Relaxed point defects in Cu2HgSiTe3S (Cm)

Each is one defect in a periodic cell, named by the atoms that it adds and removes. Nearby atoms may have rearranged, and its site needn't be the most stable one. Unless it was free, the lattice is the bulk crystal's, which may come from another functional.

One interstitial H atom (Cu12HHg6S6Si6Te18, charge +1), relaxed in r2SCAN+rVV10:
49
Lattice="4.095 8.4656 -5.6795 4.3162 8.4656 5.6626 8.4113 -8.4656 -0.0169" pbc="T T T"
S 12.219 0.004 -4.568
S 8.194 4.241 -4.483
H 4.787 8.474 -3.594
Si 6.486 4.214 -3.164
Si 10.509 0.002 -3.073
Hg 10.471 4.239 -3.039
Hg 7.003 8.433 -2.579
Te 6.357 -2.319 -1.48
Te 10.532 -1.952 -1.494
Te 2.133 1.913 -1.458
Te 10.509 1.939 -1.479
Te 6.345 2.31 -1.497
Te 6.256 6.073 -1.451
Te 14.702 6.136 -1.493
Te 10.53 6.555 -1.512
Te 10.518 10.381 -1.504
Te 6.264 10.821 -1.465
Cu 8.386 -6.525 -0.108
Cu 4.227 -2.34 -0.058
Cu 12.561 6.118 -0.056
Cu 8.381 6.588 -0.101
Cu 8.367 10.359 -0.093
Cu 12.571 10.81 -0.058
Cu 8.391 15.002 -0.103
Cu 8.423 -1.898 -0.038
Cu 8.388 1.933 -0.026
Cu 12.56 2.308 -0.003
Cu 4.214 2.356 -0.049
Cu 4.143 6.143 0.029
Te 8.721 -4.222 1.045
Te 4.647 0.021 0.99
Te 8.729 4.278 1.037
Te 12.858 8.475 1.015
Te 8.718 12.699 1.024
Te 4.518 8.472 1.068
S 8.377 0.011 1.183
S 4.11 4.226 1.225
S 12.499 4.226 1.193
S 8.277 8.47 1.183
Si 6.689 0.011 2.518
Si 2.395 4.243 2.531
Si 10.796 4.237 2.529
Si 6.593 8.47 2.547
Hg 6.378 12.66 2.63
Hg 10.61 -0.006 2.669
Hg 6.419 4.246 2.676
Hg 10.499 8.449 2.655
Te 10.61 2.32 4.18
Te 6.46 6.559 4.208

One interstitial H atom (Cu12HHg6S6Si6Te18, charge -1), loosely relaxed in r2SCAN+rVV10:
49
Lattice="4.095 8.4656 -5.6795 4.3162 8.4656 5.6626 8.4113 -8.4656 -0.0169" pbc="T T T"
S 12.445 0.001 -4.611
S 8.138 4.215 -4.446
Hg 6.275 8.451 -3.159
Si 6.44 4.247 -3.099
Hg 10.416 4.245 -2.961
Si 11.273 0.007 -2.743
H 12.483 0.005 -1.92
Te 6.249 -2.308 -1.472
Te 2.099 1.92 -1.485
Te 6.26 2.307 -1.491
Te 14.669 6.14 -1.49
Te 6.275 6.171 -1.468
Te 6.28 10.746 -1.477
Te 10.432 -1.99 -1.388
Te 10.425 1.985 -1.372
Te 10.537 6.566 -1.434
Te 10.537 10.357 -1.418
Cu 8.365 -6.537 -0.11
Cu 8.356 10.362 -0.05
Cu 8.362 15.012 -0.113
Cu 4.136 -2.363 -0.021
Cu 8.284 -1.914 0.016
Cu 8.267 1.918 0.007
Cu 4.154 2.336 -0.03
Cu 12.539 2.397 -0.025
Cu 4.117 6.077 -0.007
Cu 8.363 6.584 -0.046
Cu 12.589 6.257 0.06
Cu 12.608 10.708 0.066
Te 4.548 0.002 1.039
Te 4.487 8.485 1.05
Te 8.687 12.72 1.046
Te 8.654 -4.245 1.082
Te 8.669 4.266 1.07
S 8.267 0.004 1.246
S 12.477 4.292 1.227
S 8.288 8.471 1.227
Te 13.141 8.488 1.205
S 4.067 4.193 1.265
Si 10.766 4.248 2.548
Si 6.573 8.466 2.531
Si 6.581 0.004 2.588
Si 2.342 4.214 2.576
Hg 14.775 4.247 2.643
Hg 10.745 8.453 2.563
Hg 10.599 -0.009 2.672
Hg 6.361 4.179 2.714
Te 10.583 2.321 4.182
Te 6.414 6.537 4.175

One interstitial Ag atom (AgCu12Hg6S6Si6Te18, charge +1), relaxed in r2SCAN+rVV10:
49
Lattice="4.095 8.4656 -5.6795 4.3162 8.4656 5.6626 8.4113 -8.4656 -0.0169" pbc="T T T"
S 12.243 0.008 -4.566
S 8.22 4.225 -4.422
Si 10.61 -0.001 -3.1
Si 6.52 4.203 -3.091
Hg 10.491 4.199 -3.005
Hg 5.682 8.437 -2.882
Ag 8.254 8.475 -1.795
Te 10.59 -1.931 -1.467
Te 14.774 6.122 -1.451
Te 10.653 6.53 -1.477
Te 10.642 10.4 -1.479
Te 6.362 -2.33 -1.396
Te 2.171 1.91 -1.385
Te 10.588 1.911 -1.448
Te 6.38 2.323 -1.398
Te 6.342 6.105 -1.401
Te 6.334 10.797 -1.411
Cu 8.418 -6.518 -0.048
Cu 8.469 -1.901 -0.032
Cu 8.47 1.914 -0.018
Cu 4.244 2.326 0.035
Cu 12.672 6.115 0.015
Cu 8.494 6.556 0.023
Cu 8.474 10.388 0.015
Cu 12.676 10.8 0.013
Cu 8.445 14.999 -0.039
Cu 4.245 -2.323 0.056
Cu 12.622 2.315 0.054
Cu 4.206 6.154 0.055
Te 8.748 -4.213 1.079
Te 4.602 0.014 1.121
Te 8.744 4.249 1.098
Te 4.56 8.475 1.14
Te 12.879 8.47 1.082
Te 8.744 12.708 1.109
S 8.443 0 1.195
S 4.114 4.231 1.256
S 12.527 4.231 1.254
S 8.349 8.47 1.316
Si 6.74 0.003 2.513
Si 2.405 4.234 2.574
Si 10.821 4.254 2.584
Si 6.63 8.468 2.626
Hg 10.631 -0.02 2.72
Hg 6.381 4.275 2.693
Hg 6.389 12.657 2.716
Hg 10.619 8.456 2.775
Te 10.671 2.32 4.206
Te 6.51 6.549 4.275

One interstitial Ag atom (AgCu12Hg6S6Si6Te18, charge -1), relaxed in r2SCAN+rVV10:
49
Lattice="4.095 8.4656 -5.6795 4.3162 8.4656 5.6626 8.4113 -8.4656 -0.0169" pbc="T T T"
S 11.789 -0.065 -5.154
S 8.248 4.21 -4.39
Si 10.984 -0.002 -3.149
Si 6.576 4.199 -3.02
Hg 10.537 4.221 -2.948
Hg 5.012 8.512 -2.504
Ag 7.77 8.45 -1.916
Te 10.551 -1.929 -1.466
Te 14.808 6.108 -1.486
Te 10.69 6.571 -1.467
Te 10.682 10.397 -1.487
Te 6.352 -2.309 -1.377
Te 2.216 1.891 -1.418
Te 10.543 1.916 -1.438
Te 6.364 2.288 -1.375
Te 6.406 6.02 -1.304
Te 6.421 10.929 -1.298
Cu 8.488 -6.533 -0.069
Cu 8.462 -1.909 -0.007
Cu 8.455 1.916 0.007
Cu 12.587 2.363 0.011
Cu 4.168 6.131 0.017
Cu 12.712 6.194 0.028
Cu 8.555 6.628 -0.022
Cu 8.564 10.306 -0.042
Cu 12.696 10.762 0.039
Cu 8.537 14.872 -0.045
Cu 4.255 -2.329 0.098
Cu 4.25 2.304 0.066
Te 8.762 -4.259 1.077
Te 8.809 4.281 1.065
Te 4.566 8.483 1.106
Te 4.583 0.004 1.184
S 8.451 -0.003 1.226
Te 12.939 8.484 1.187
Te 8.821 12.655 1.152
S 4.125 4.217 1.267
S 12.554 4.276 1.257
S 8.377 8.472 1.306
Si 6.73 0.01 2.513
Si 2.42 4.209 2.583
Si 10.844 4.3 2.58
Si 6.647 8.455 2.587
Hg 6.448 4.252 2.651
Hg 10.684 8.458 2.711
Hg 6.437 12.677 2.716
Hg 10.675 0.018 2.799
Te 10.69 2.401 4.198
Te 6.562 6.533 4.24

One interstitial Ag atom (AgCu12Hg6S6Si6Te18, atomic moments summing to 0.6 μB), relaxed in r2SCAN+rVV10:
49
Lattice="4.095 8.4656 -5.6795 4.3162 8.4656 5.6626 8.4113 -8.4656 -0.0169" pbc="T T T"
S 12.113 -0.012 -4.673
S 8.24 4.215 -4.423
Si 10.563 0.003 -3.169
Si 6.56 4.168 -3.065
Hg 10.521 4.206 -3.019
Hg 5.26 8.431 -2.547
Ag 7.975 8.412 -1.888
Te 10.583 -1.919 -1.495
Te 10.585 1.906 -1.469
Te 14.785 6.134 -1.454
Te 10.659 6.547 -1.512
Te 10.64 10.41 -1.518
Te 6.385 -2.343 -1.366
Te 2.193 1.904 -1.388
Te 6.381 2.285 -1.394
Te 6.404 10.896 -1.358
Te 6.411 5.987 -1.336
Cu 8.446 -6.523 -0.041
Cu 8.5 -1.886 -0.01
Cu 8.481 1.935 -0.019
Cu 12.633 2.345 0.037
Cu 12.664 6.116 -0.017
Cu 4.21 6.168 0.033
Cu 8.552 6.6 0.001
Cu 8.531 10.312 -0.028
Cu 12.655 10.809 -0.022
Cu 8.454 14.953 -0.027
Cu 4.25 -2.321 0.063
Cu 4.255 2.32 0.059
Te 8.788 -4.216 1.087
Te 4.598 0.01 1.149
Te 8.8 4.277 1.088
Te 4.572 8.491 1.127
Te 12.815 8.475 1.052
Te 8.801 12.666 1.109
S 8.47 0.022 1.208
S 4.127 4.247 1.249
S 12.547 4.25 1.256
S 8.362 8.465 1.311
Si 6.742 0.017 2.482
Si 2.443 4.246 2.593
Si 10.849 4.267 2.595
Si 6.639 8.467 2.613
Hg 6.427 4.292 2.657
Hg 6.437 12.654 2.693
Hg 10.677 0.008 2.778
Hg 10.613 8.428 2.791
Te 10.686 2.362 4.224
Te 6.516 6.551 4.271

One interstitial Cl atom (ClCu12Hg6S6Si6Te18, charge -1), loosely relaxed in r2SCAN+rVV10:
49
Lattice="4.095 8.4656 -5.6795 4.3162 8.4656 5.6626 8.4113 -8.4656 -0.0169" pbc="T T T"
S 12.247 0.039 -4.498
S 8.214 4.152 -4.389
Hg 6.214 8.475 -3.155
Si 10.573 0.098 -3.149
Si 6.457 4.212 -3.136
Hg 10.487 4.349 -2.976
Te 2.052 1.811 -1.61
Te 14.801 6.114 -1.58
Te 6.329 6.181 -1.589
Te 10.339 10.513 -1.552
Te 6.3 10.771 -1.578
Te 6.459 -2.259 -1.543
Te 10.56 -1.834 -1.53
Te 10.476 1.995 -1.485
Te 10.589 6.651 -1.456
Te 6.311 2.344 -1.418
Cu 12.609 2.492 -0.158
Cu 12.518 10.881 -0.223
Cu 8.404 -6.556 -0.107
Cu 4.079 2.127 -0.125
Cu 4.209 6.183 -0.059
Cu 12.705 6.249 -0.115
Cu 8.415 6.559 -0.113
Cu 4.414 -2.47 -0.025
Cu 8.486 -1.845 -0.036
Cu 8.393 1.956 0.002
Cu 8.251 10.335 0.032
Cu 8.302 14.955 0.076
S 3.771 4.1 0.928
Te 4.415 8.68 0.934
Te 8.585 -4.206 1.02
Te 12.844 8.581 0.995
Te 4.645 -0.063 1.098
Te 8.816 4.27 1.104
S 12.629 4.345 1.118
Te 8.667 12.649 1.115
S 8.367 0.046 1.226
S 8.208 8.408 1.213
Cl 5.998 5.972 1.763
Si 2.316 4.194 2.411
Si 10.949 4.266 2.442
Si 6.423 8.106 2.471
Hg 10.657 -0.018 2.636
Si 6.681 0.113 2.568
Hg 10.482 8.564 2.6
Hg 14.731 4.213 2.81
Hg 7.561 4.501 3.657
Te 10.659 2.344 4.125
Te 6.5 6.934 4.783

One interstitial Cl atom (ClCu12Hg6S6Si6Te18, charge +1), loosely relaxed in r2SCAN+rVV10:
49
Lattice="4.095 8.4656 -5.6795 4.3162 8.4656 5.6626 8.4113 -8.4656 -0.0169" pbc="T T T"
S 8.226 4.297 -4.484
S 12.603 0.248 -4.285
Si 6.489 4.234 -3.216
Si 10.858 0.106 -3.052
Hg 10.514 4.219 -2.996
Hg 6.513 8.405 -2.868
Te 6.521 2.211 -1.699
Te 6.358 -2.293 -1.492
Te 10.557 -1.902 -1.524
Te 2.121 1.895 -1.545
Te 6.298 6.047 -1.472
Te 10.434 6.566 -1.504
Te 10.554 10.384 -1.454
Te 6.318 10.798 -1.501
Te 10.56 1.968 -1.409
Te 14.392 6.984 -0.617
Cu 4.363 2.06 -0.408
Cu 4.198 -2.32 -0.099
Cu 8.431 -1.794 -0.099
Cu 4.169 5.952 -0.105
Cu 8.335 6.568 -0.055
Cu 8.387 10.444 -0.098
Cu 8.498 -6.438 0
Cu 8.42 1.932 -0.002
Cu 12.623 2.23 0.005
Cu 12.61 10.862 -0.024
Cu 12.251 5.918 0.066
Cu 8.474 15.27 0.201
S 4.246 3.88 0.876
Te 4.566 -0.03 1.038
Te 8.714 12.795 0.988
Te 8.785 -4.094 1.054
Te 8.701 4.275 1.064
Te 4.379 8.355 1.057
S 8.105 8.502 1.078
S 8.329 0.036 1.223
Te 13 8.626 1.198
S 12.491 4.104 1.287
Si 2.566 3.877 2.212
Si 6.619 0.031 2.548
Si 6.457 8.434 2.514
Hg 6.359 4.209 2.642
Si 10.771 4.218 2.568
Hg 10.141 8.348 2.605
Hg 10.521 0.196 2.72
Hg 6.438 12.694 2.652
Cl 3.294 5.557 3.186
Te 6.414 6.551 4.211
Te 10.686 2.445 4.321

One interstitial Cl atom (ClCu12Hg6S6Si6Te18, atomic moments summing to 0.8 μB), loosely relaxed in r2SCAN+rVV10:
49
Lattice="4.095 8.4656 -5.6795 4.3162 8.4656 5.6626 8.4113 -8.4656 -0.0169" pbc="T T T"
S 12.293 0.032 -4.5
S 8.206 4.142 -4.403
Si 10.637 0.097 -3.124
Si 6.454 4.209 -3.143
Hg 6.232 8.494 -3.147
Hg 10.458 4.364 -2.987
Te 6.476 -2.252 -1.55
Te 2.023 1.82 -1.626
Te 14.813 6.118 -1.594
Te 6.355 6.183 -1.599
Te 6.294 10.781 -1.572
Te 10.599 -1.839 -1.459
Te 10.464 2.011 -1.487
Te 10.371 10.467 -1.498
Te 6.306 2.336 -1.439
Te 10.61 6.64 -1.449
Cu 4.068 2.102 -0.152
Cu 12.585 2.555 -0.182
Cu 12.553 10.839 -0.187
Cu 8.395 -6.555 -0.107
Cu 12.723 6.236 -0.11
Cu 8.434 6.553 -0.118
Cu 4.447 -2.497 -0.034
Cu 8.487 -1.854 -0.014
Cu 8.379 1.968 -0.001
Cu 4.255 6.194 0.034
Cu 8.249 10.338 0.024
Cu 8.342 14.975 0.027
S 3.745 4.042 0.92
Te 8.565 -4.217 1.023
Te 12.893 8.543 1.042
Te 4.383 8.758 0.959
Te 4.622 -0.084 1.094
Te 8.794 4.287 1.115
Te 8.676 12.664 1.08
S 8.338 0.054 1.22
S 12.648 4.359 1.156
S 8.198 8.406 1.194
Cl 5.842 6.014 1.746
Si 2.291 4.19 2.41
Si 10.942 4.273 2.453
Si 6.422 8.163 2.452
Si 6.659 0.101 2.572
Hg 10.483 8.559 2.586
Hg 10.595 -0.011 2.65
Hg 6.399 12.7 2.802
Hg 7.481 4.449 3.619
Te 10.656 2.347 4.129
Te 6.545 6.888 4.712

One interstitial Na atom (Cu12Hg6NaS6Si6Te18, charge +1), loosely relaxed in r2SCAN+rVV10:
49
Lattice="4.095 8.4656 -5.6795 4.3162 8.4656 5.6626 8.4113 -8.4656 -0.0169" pbc="T T T"
S 12.372 -0.009 -4.399
S 8.132 4.218 -4.442
Si 10.667 -0.004 -3.063
Si 6.435 4.241 -3.092
Hg 10.441 4.152 -3.028
Hg 6.181 8.436 -2.917
Te 10.47 6.527 -1.559
Te 2.151 1.955 -1.538
Te 10.462 10.352 -1.524
Te 6.316 -2.322 -1.439
Te 10.516 -1.912 -1.406
Te 10.501 1.9 -1.414
Te 6.316 2.341 -1.429
Te 14.67 6.021 -1.388
Te 6.307 6.128 -1.413
Te 6.305 10.758 -1.438
Cu 8.435 -6.66 -0.111
Cu 8.445 15.094 -0.097
Cu 4.177 -2.376 -0.033
Cu 8.38 -1.958 0.016
Cu 8.373 1.898 0.012
Cu 12.584 2.342 -0.021
Cu 4.172 2.362 -0.038
Cu 4.179 6.142 0.019
Cu 12.477 6.178 0.031
Cu 8.417 6.556 -0.048
Cu 8.391 10.417 -0.03
Cu 12.497 10.752 0.03
Te 4.289 0.006 1.018
Te 8.714 -4.295 1.062
Te 8.701 4.245 1.064
Te 4.573 8.491 1.07
Te 8.712 12.762 1.054
S 8.08 -0.026 1.168
S 4.063 4.232 1.239
S 12.458 4.243 1.219
S 8.386 8.48 1.153
Te 12.869 8.471 1.176
Si 6.356 -0.013 2.425
Si 10.76 4.258 2.549
Si 6.698 8.483 2.472
Si 2.364 4.191 2.563
Hg 6.352 4.199 2.641
Hg 14.764 4.32 2.618
Hg 10.461 8.474 2.782
Hg 11.94 -0.038 3.595
Na 8.946 -0.011 3.688
Te 6.479 6.54 4.137
Te 10.588 2.415 4.281

One interstitial Na atom (Cu12Hg6NaS6Si6Te18, charge -1), relaxed in r2SCAN+rVV10:
49
Lattice="4.095 8.4656 -5.6795 4.3162 8.4656 5.6626 8.4113 -8.4656 -0.0169" pbc="T T T"
S 12.412 -0.067 -4.439
S 8.172 4.254 -4.43
Si 10.701 -0.041 -3.138
Si 6.461 4.267 -3.101
Hg 10.444 4.213 -2.99
Hg 6.315 8.461 -3.02
Te 6.247 -2.33 -1.561
Te 10.636 -2.026 -1.554
Te 10.599 1.858 -1.481
Te 6.36 2.37 -1.467
Te 14.808 6.17 -1.47
Te 2.26 1.86 -1.426
Te 6.316 6.151 -1.428
Te 10.541 6.508 -1.444
Te 10.429 10.385 -1.417
Te 6.297 10.729 -1.393
Cu 8.413 -2.226 -0.318
Cu 8.475 1.837 -0.098
Cu 12.639 6.097 -0.067
Cu 12.576 10.832 -0.063
Cu 8.62 -6.659 0.05
Cu 12.61 2.288 0.035
Cu 8.412 6.482 -0.021
Cu 8.347 10.335 0.047
Cu 8.462 15.008 -0.044
Cu 4.228 -2.271 0.063
Cu 4.292 2.282 0.072
Cu 4.24 6.143 0.057
S 7.76 -0.182 0.569
Te 8.701 4.123 1.06
Te 12.91 8.464 1.092
Te 8.72 12.697 1.062
Te 8.785 -4.294 1.159
Te 4.539 0.002 1.222
S 12.473 4.217 1.206
S 8.327 8.397 1.225
Te 4.521 8.487 1.234
S 4.095 4.218 1.267
Na 10.253 -1.166 1.44
Si 10.77 4.192 2.542
Si 6.923 -0.037 2.569
Si 6.627 8.418 2.562
Hg 6.324 12.535 2.597
Si 2.445 4.204 2.696
Hg 6.375 4.214 2.72
Hg 10.541 8.516 2.72
Hg 9.223 0.504 3.457
Te 6.509 6.53 4.236
Te 10.855 2.52 4.411

One interstitial Na atom (Cu12Hg6NaS6Si6Te18, atomic moments summing to 0.6 μB), relaxed in r2SCAN+rVV10:
49
Lattice="4.095 8.4656 -5.6795 4.3162 8.4656 5.6626 8.4113 -8.4656 -0.0169" pbc="T T T"
S 12.377 -0.008 -4.391
S 8.128 4.21 -4.449
Si 10.673 0.002 -3.067
Si 6.444 4.232 -3.088
Hg 10.438 4.154 -3.045
Hg 6.172 8.413 -2.879
Te 10.476 6.528 -1.555
Te 2.157 1.949 -1.542
Te 10.46 10.353 -1.52
Te 6.303 -2.278 -1.438
Te 10.501 -1.912 -1.415
Te 10.498 1.904 -1.411
Te 6.323 2.345 -1.42
Te 14.682 5.963 -1.385
Te 6.289 6.1 -1.395
Te 6.28 10.742 -1.433
Cu 8.438 -6.655 -0.104
Cu 8.413 6.562 -0.054
Cu 8.444 15.075 -0.068
Cu 4.169 -2.378 -0.025
Cu 8.369 -1.948 0.016
Cu 8.377 1.901 0.022
Cu 4.17 2.347 -0.039
Cu 12.562 2.369 0
Cu 4.143 6.121 0.024
Cu 12.498 6.18 0.001
Cu 8.379 10.407 -0.036
Cu 12.514 10.764 -0.011
Te 4.292 0.001 1.036
Te 4.616 8.482 0.99
Te 8.707 -4.29 1.055
Te 8.688 4.256 1.067
Te 8.722 12.74 1.067
S 8.094 -0.021 1.185
S 4.032 4.211 1.24
S 12.428 4.27 1.231
S 8.394 8.477 1.156
Te 12.88 8.481 1.151
Si 6.368 -0.011 2.44
Si 6.685 8.474 2.457
Si 2.334 4.166 2.577
Hg 6.32 4.207 2.631
Si 10.73 4.298 2.568
Hg 14.745 4.308 2.609
Hg 10.486 8.497 2.764
Hg 12.017 -0.038 3.613
Na 9.04 -0.009 3.67
Te 6.478 6.537 4.142
Te 10.589 2.48 4.273

One interstitial N atom (Cu12Hg6NS6Si6Te18, charge -3), loosely relaxed in r2SCAN+rVV10:
49
Lattice="4.095 8.4656 -5.6795 4.3162 8.4656 5.6626 8.4113 -8.4656 -0.0169" pbc="T T T"
S 8.271 4.195 -4.465
S 12.418 0.021 -4.432
Si 10.669 -0.015 -3.193
Si 6.583 4.186 -3.09
Hg 10.451 4.134 -2.907
Hg 6.29 8.526 -2.593
Te 10.549 -2.007 -1.683
Te 2.139 2.012 -1.559
Te 6.397 10.987 -1.553
Te 6.329 2.242 -1.47
Te 10.44 6.559 -1.518
Te 10.477 10.375 -1.494
Te 10.551 1.797 -1.386
Te 6.17 6.048 -1.387
Te 6.521 -2.486 -1.347
Te 14.748 5.929 -1.005
Cu 8.421 -6.654 -0.14
Cu 4.316 -2.355 -0.055
Cu 12.73 2.421 -0.128
Cu 8.303 6.56 -0.064
Cu 8.335 10.307 -0.065
Cu 12.593 10.805 -0.119
Cu 8.37 1.907 -0.028
Cu 4.161 2.265 -0.037
Cu 12.43 6.255 0.015
Cu 8.575 15.048 0.059
Cu 3.906 6.317 0.257
Cu 8.93 -1.947 0.367
Te 4.72 8.633 1.046
Te 8.915 12.649 1.039
Te 8.609 -4.429 1.122
Te 4.348 -0.027 1.111
Te 8.586 4.241 1.087
S 12.272 4.25 1.14
Te 12.828 8.564 1.11
S 8.124 0.023 1.205
S 4.076 4.157 1.189
S 8.416 8.443 1.232
N 10.673 -1.939 1.44
Si 10.751 -3.441 2.258
Hg 14.744 4.247 2.293
Si 6.465 0.032 2.49
Si 6.686 8.517 2.521
Si 10.659 4.165 2.553
Hg 6.197 4.258 2.663
Hg 10.648 -0.201 2.773
Hg 10.52 8.271 2.823
Te 10.616 2.155 4.127
Te 6.537 6.583 4.197

One interstitial N atom (Cu12Hg6NS6Si6Te18, charge -1), loosely relaxed in r2SCAN+rVV10:
49
Lattice="4.095 8.4656 -5.6795 4.3162 8.4656 5.6626 8.4113 -8.4656 -0.0169" pbc="T T T"
S 8.203 4.262 -4.479
S 12.505 0.105 -4.317
Si 10.75 0.012 -3.069
Si 6.498 4.265 -3.136
Hg 10.486 4.224 -3.029
Hg 6.401 8.423 -2.765
Te 6.452 2.241 -1.613
Te 6.361 -2.238 -1.494
Te 2.107 1.886 -1.518
Te 10.462 6.551 -1.475
Te 10.548 10.397 -1.507
Te 6.355 10.873 -1.473
Te 10.68 -1.894 -1.371
Te 10.531 1.938 -1.445
Te 6.16 6.057 -1.397
Te 14.763 6.503 -1.305
Cu 4.305 1.993 -0.333
Cu 4.19 -2.349 -0.107
Cu 8.472 -1.913 -0.08
Cu 12.617 2.414 -0.078
Cu 12.54 6.103 -0.103
Cu 8.273 6.568 -0.086
Cu 12.604 10.833 -0.053
Cu 8.448 -6.548 0.007
Cu 8.403 1.937 0.001
Cu 8.417 10.41 -0.049
Cu 8.442 15.177 0.091
S 4.174 3.829 0.907
Cu 3.763 6.148 0.951
Te 13.029 8.489 1
Te 8.733 12.763 1.037
Te 8.745 -4.227 1.082
Te 4.483 -0.083 1.095
Te 8.698 4.28 1.091
Te 4.489 8.566 1.074
S 8.274 -0.005 1.185
S 12.535 4.271 1.224
S 8.261 8.481 1.168
Si 2.593 4.099 2.351
Si 6.585 -0.006 2.538
Si 10.809 4.316 2.528
Si 6.564 8.449 2.522
Hg 10.609 8.419 2.47
Hg 6.18 4.23 2.565
Hg 10.468 0.236 2.718
Hg 6.438 12.755 2.733
N 3.152 5.598 2.818
Te 6.406 6.518 4.169
Te 10.697 2.504 4.265

One interstitial N atom (Cu12Hg6NS6Si6Te18, charge +1), loosely relaxed in r2SCAN+rVV10:
49
Lattice="4.095 8.4656 -5.6795 4.3162 8.4656 5.6626 8.4113 -8.4656 -0.0169" pbc="T T T"
S 4.605 8.106 -4.64
S 8.165 4.239 -4.435
N 11.88 0.657 -4.045
Si 10.506 0.264 -3.105
Si 6.469 4.237 -3.102
Hg 10.49 4.286 -2.994
Hg 6.605 8.442 -2.875
Te 10.567 -1.772 -1.55
Te 2.012 1.975 -1.456
Te 10.515 6.591 -1.452
Te 10.492 10.407 -1.472
Te 6.261 10.777 -1.466
Te 6.365 -2.321 -1.427
Te 10.379 2.05 -1.365
Te 6.245 2.341 -1.424
Te 6.307 6.124 -1.415
Te 14.739 6.134 -1.42
Cu 8.34 10.289 -0.058
Cu 8.5 14.766 -0.11
Cu 4.242 -2.344 0.001
Cu 8.47 -1.868 -0.044
Cu 12.542 2.342 -0.047
Cu 4.079 2.361 -0.019
Cu 4.152 6.178 -0.032
Cu 12.581 6.155 -0.02
Cu 8.379 6.616 0.007
Cu 12.568 10.826 -0.049
Cu 8.396 -6.743 0.083
Cu 8.274 1.936 0.051
Te 4.608 0.034 1.016
Te 8.704 -4.196 1.067
Te 8.685 4.285 1.117
Te 4.443 8.496 1.073
Te 12.791 8.519 1.06
Te 8.664 12.569 1.131
S 8.335 0.012 1.246
S 12.455 4.24 1.2
S 4.008 4.273 1.204
S 8.226 8.482 1.299
Si 6.624 0.023 2.567
Si 2.342 4.249 2.589
Hg 6.259 4.157 2.571
Si 10.784 4.24 2.581
Si 6.482 8.448 2.594
Hg 10.565 -0.025 2.712
Hg 14.679 4.348 2.663
Hg 10.512 8.472 2.723
Te 10.631 2.306 4.244
Te 6.529 6.451 4.157

One interstitial N atom (Cu12Hg6NS6Si6Te18, charge -2, atomic moments summing to 0.8 μB), loosely relaxed in r2SCAN+rVV10:
49
Lattice="4.095 8.4656 -5.6795 4.3162 8.4656 5.6626 8.4113 -8.4656 -0.0169" pbc="T T T"
S 12.438 0.029 -4.445
S 8.212 4.225 -4.448
Si 10.674 0.005 -3.231
Si 6.519 4.203 -3.079
Hg 10.379 4.154 -2.888
Hg 6.295 8.549 -2.634
Te 10.548 -1.979 -1.723
Te 2.144 1.978 -1.527
Te 10.461 6.559 -1.492
Te 10.479 10.368 -1.478
Te 6.383 10.984 -1.539
Te 10.552 1.808 -1.412
Te 6.342 2.263 -1.445
Te 6.179 6.085 -1.387
Te 6.517 -2.429 -1.342
Te 14.74 6.002 -1.098
Cu 8.405 -6.655 -0.157
Cu 12.712 2.387 -0.119
Cu 8.312 6.571 -0.063
Cu 8.327 10.312 -0.059
Cu 12.588 10.832 -0.104
Cu 4.307 -2.342 -0.043
Cu 8.397 1.916 -0.007
Cu 4.177 2.275 -0.022
Cu 12.458 6.217 0.032
Cu 8.541 15.056 0.045
Cu 3.919 6.275 0.242
Cu 8.835 -2.002 0.325
Te 8.851 12.664 1.036
Te 4.375 -0.019 1.125
Te 8.644 4.261 1.1
Te 4.678 8.6 1.077
Te 12.839 8.561 1.071
Te 8.582 -4.438 1.155
S 8.154 0.024 1.217
S 4.113 4.157 1.226
S 12.349 4.23 1.168
S 8.408 8.448 1.243
N 10.618 -2.021 1.302
Si 10.741 -3.498 2.227
Hg 6.343 12.67 2.4
Si 6.49 0.022 2.512
Si 6.686 8.491 2.535
Si 10.724 4.183 2.574
Hg 10.638 -0.231 2.734
Hg 6.272 4.239 2.688
Hg 10.569 8.32 2.799
Te 10.609 2.171 4.123
Te 6.527 6.568 4.208

One interstitial N atom (Cu12Hg6NS6Si6Te18, atomic moments summing to 0.8 μB), loosely relaxed in r2SCAN+rVV10:
49
Lattice="4.095 8.4656 -5.6795 4.3162 8.4656 5.6626 8.4113 -8.4656 -0.0169" pbc="T T T"
S 8.21 4.269 -4.465
S 12.501 0.056 -4.329
Si 10.758 0.006 -3.052
Si 6.512 4.281 -3.122
Hg 10.496 4.215 -3.025
Hg 6.421 8.44 -2.764
Te 6.462 2.272 -1.578
Te 6.341 -2.233 -1.491
Te 2.116 1.867 -1.512
Te 10.553 6.529 -1.477
Te 10.565 10.382 -1.501
Te 6.365 10.9 -1.45
Te 10.64 -1.92 -1.379
Te 10.552 1.942 -1.443
Te 6.196 6.076 -1.385
Te 14.78 6.589 -1.304
Cu 4.311 2.031 -0.297
Cu 4.185 -2.348 -0.094
Cu 8.443 -1.949 -0.08
Cu 12.621 2.437 -0.063
Cu 8.354 6.532 -0.115
Cu 8.445 10.384 -0.055
Cu 8.43 -6.63 -0.036
Cu 8.435 1.912 0.005
Cu 12.597 6.167 -0.013
Cu 12.604 10.843 -0.042
Cu 8.515 15.134 0.071
Cu 3.649 6.172 0.929
Te 8.702 -4.295 1.022
S 4.142 3.87 0.956
Te 8.747 12.732 1.038
Te 4.5 -0.076 1.102
Te 8.711 4.258 1.089
S 8.276 8.454 1.147
Te 13.013 8.521 1.06
Te 4.501 8.562 1.062
S 8.289 -0.036 1.178
S 12.546 4.283 1.247
Si 2.496 4.079 2.335
Si 6.608 -0.017 2.544
Si 10.81 4.324 2.541
Si 6.587 8.446 2.508
Hg 10.553 8.451 2.526
Hg 10.482 0.327 2.628
Hg 6.208 4.195 2.555
N 11.251 -2.774 2.676
Hg 6.477 12.726 2.737
Te 6.43 6.501 4.135
Te 10.684 2.505 4.272
